Relaxed structures: F-43m CdSe(100) on Fm-3m PbS(100)

2 cells of CdSe(100) on 2 of PbS(100), with [001] along [001]; the film is strained by −2.7% and −2.7% in the plane and +3.9% along its normal. The learned potential PET-MAD placed the film on the substrate, for up to three pairs of terminations. DFT then relaxed up to 6 Å on each side of the interface, with the rest of the substrate held and the rest of the film rigid, and the same atoms of each slab alone.

The interface (16 Cd, 16 Pb, 16 S and 16 Se atoms), relaxed in r2SCAN+rVV10:
64
Lattice="4.2033 4.2033 0 -4.2033 4.2033 0 0 0 60.48" pbc="T T F"
S 0.006 0.008 7.113
Pb -2.097 2.104 7.067
S 0.006 4.211 7.113
Pb -2.097 6.307 7.067
S -2.096 2.099 9.844
S -2.096 6.302 9.844
Pb -4.201 4.201 9.888
Pb 0.003 4.201 9.888
S 0 0 12.997
Pb -2.102 2.102 12.997
Pb 2.102 2.102 12.997
S 0 4.203 12.997
Pb 0 0 15.969
S -2.102 2.102 15.969
S 2.102 2.102 15.969
Pb 0 4.203 15.969
S 0 0 18.941
Pb -2.102 2.102 18.941
Pb 2.102 2.102 18.941
S 0 4.203 18.941
Pb 0 0 21.913
S -2.102 2.102 21.913
S 2.102 2.102 21.913
Pb 0 4.203 21.913
Pb -2.103 6.274 24.847
S 0.022 4.212 24.933
S 4.186 4.215 24.934
Pb -2.103 2.139 24.967
S -2.102 2.102 27.778
Pb 0.129 4.236 27.836
Pb 4.073 4.238 27.836
S -2.101 6.257 27.915
Cd -2.1 5.262 30.335
Se -0.296 0.589 31.006
Se 0.301 4.792 31.005
Cd -0.039 2.722 32.597
Cd 0.05 6.925 32.596
Se 2.107 2.648 34.17
Se -2.097 2.667 34.215
Cd -2.095 4.759 35.769
Cd 2.108 4.759 35.769
Se 0.006 0.555 37.357
Se 0.006 4.759 37.357
Cd 0.006 2.657 38.945
Cd 0.006 6.86 38.945
Se -2.095 2.657 40.532
Se 2.108 2.657 40.532
Cd -2.095 4.759 42.12
Cd 2.108 4.759 42.12
Se 0.006 0.555 43.708
Se 0.006 4.759 43.708
Cd 0.006 2.657 45.296
Cd 0.006 6.86 45.296
Se -2.095 2.657 46.883
Se 2.108 2.657 46.883
Cd -2.095 4.759 48.471
Cd 2.108 4.759 48.471
Se 0.019 4.761 50.049
Se -0.007 0.559 50.052
Cd 0.017 2.663 51.659
Cd 0.008 6.861 51.654
Se 2.115 2.331 53.28
Se -2.092 3.006 53.269
Cd 2.103 4.772 53.425

The strained slab of F-43m CdSe(100) alone (16 Cd and 16 Se atoms), relaxed in r2SCAN+rVV10:
32
Lattice="4.2033 4.2033 0 -4.2033 4.2033 0 0 0 35.84" pbc="T T F"
Cd -2.1 4.745 6.613
Se -0.335 0.548 6.773
Se 0.338 4.75 6.769
Cd 0.004 2.651 8.391
Cd 0.004 6.851 8.387
Se 2.106 2.638 9.994
Se -2.099 2.663 9.994
Cd -2.091 4.752 11.571
Cd 2.112 4.752 11.571
Se 0.011 0.549 13.159
Se 0.011 4.752 13.159
Cd 0.011 2.651 14.747
Cd 0.011 6.854 14.747
Se -2.091 2.651 16.334
Se 2.112 2.651 16.334
Cd -2.091 4.752 17.922
Cd 2.112 4.752 17.922
Se 0.011 0.549 19.51
Se 0.011 4.752 19.51
Cd 0.011 2.651 21.098
Cd 0.011 6.854 21.098
Se -2.091 2.651 22.686
Se 2.112 2.651 22.686
Cd -2.091 4.752 24.273
Cd 2.112 4.752 24.273
Se -0.003 0.553 25.854
Se 0.023 4.755 25.851
Cd 0.021 2.656 27.46
Cd 0.012 6.855 27.456
Se 2.119 2.325 29.082
Se -2.088 3 29.071
Cd 2.107 4.766 29.227

The interface (16 Cd, 16 Pb, 16 S and 16 Se atoms), relaxed in r2SCAN+rVV10:
64
Lattice="4.2033 4.2033 0 -4.2033 4.2033 0 0 0 64" pbc="T T F"
S 0.006 0.008 7.333
Pb -2.097 2.104 7.287
S 0.006 4.211 7.333
Pb -2.097 6.307 7.287
S -2.096 2.099 10.064
Pb -4.201 4.201 10.108
Pb 0.003 4.201 10.108
S -2.096 6.302 10.064
S 0 0 13.217
Pb -2.102 2.102 13.217
Pb 2.102 2.102 13.217
S 0 4.203 13.217
Pb 0 0 16.189
S -2.102 2.102 16.189
S 2.102 2.102 16.189
Pb 0 4.203 16.189
S 0 0 19.161
Pb -2.102 2.102 19.161
Pb 2.102 2.102 19.161
S 0 4.203 19.161
Pb 0 0 22.133
S -2.102 2.102 22.133
S 2.102 2.102 22.133
Pb 0 4.203 22.133
Pb 2.106 2.108 25.203
S -4.187 4.199 25.23
S -0.014 4.199 25.209
Pb 2.107 6.291 25.203
S 2.099 2.11 27.995
Pb -0.013 4.199 28.042
S 2.096 6.286 27.994
Pb -4.146 4.198 28.051
Se -1.999 4.194 30.83
Cd -1.878 2.547 32.716
Cd -1.878 5.844 32.714
Se 0.213 2.098 34.239
Se 0.212 6.295 34.239
Cd -4.023 4.196 35.846
Cd 0.21 4.196 35.851
Se -1.905 4.196 37.423
Se 2.298 4.196 37.423
Cd -1.905 2.094 39.011
Cd -1.905 6.298 39.011
Se 0.197 2.094 40.599
Se 0.197 6.298 40.599
Cd -4.007 4.196 42.187
Cd 0.197 4.196 42.187
Se -1.905 4.196 43.774
Se 2.298 4.196 43.774
Cd -1.905 2.094 45.362
Cd -1.905 6.298 45.362
Se 0.197 2.094 46.95
Se 0.197 6.298 46.95
Cd -4.007 4.196 48.538
Cd 0.197 4.196 48.538
Se -1.905 4.196 50.126
Se 2.298 4.196 50.126
Cd -1.9 2.113 51.709
Cd -1.894 6.277 51.71
Se 0.203 2.103 53.305
Se 0.204 6.305 53.312
Cd 0.688 4.202 54.835
Cd 3.927 4.21 54.833
Se 2.309 4.183 56.73

The strained slab of F-43m CdSe(100) alone (16 Cd and 16 Se atoms), relaxed in r2SCAN+rVV10:
32
Lattice="4.2033 4.2033 0 -4.2033 4.2033 0 0 0 40.32" pbc="T T F"
Se -1.953 4.185 7.205
Cd -1.884 2.572 9.105
Cd -1.878 5.815 9.093
Se 0.216 2.097 10.624
Se 0.21 6.295 10.629
Cd -4.016 4.199 12.223
Cd 0.226 4.196 12.225
Se -1.895 4.191 13.809
Se 2.308 4.191 13.809
Cd -1.895 2.089 15.396
Cd -1.895 6.293 15.396
Se 0.207 2.089 16.984
Se 0.206 6.293 16.984
Cd -3.997 4.191 18.572
Cd 0.207 4.191 18.572
Se -1.895 4.191 20.16
Se 2.308 4.191 20.16
Cd -1.895 2.089 21.748
Cd -1.895 6.293 21.748
Se 0.207 2.089 23.335
Se 0.206 6.293 23.335
Cd -3.997 4.191 24.923
Cd 0.207 4.191 24.923
Se -1.895 4.191 26.511
Se 2.308 4.191 26.511
Cd -1.89 2.107 28.095
Cd -1.884 6.272 28.096
Se 0.213 2.098 29.69
Se 0.214 6.3 29.697
Cd 0.697 4.196 31.22
Cd 3.937 4.204 31.218
Se 2.318 4.178 33.115
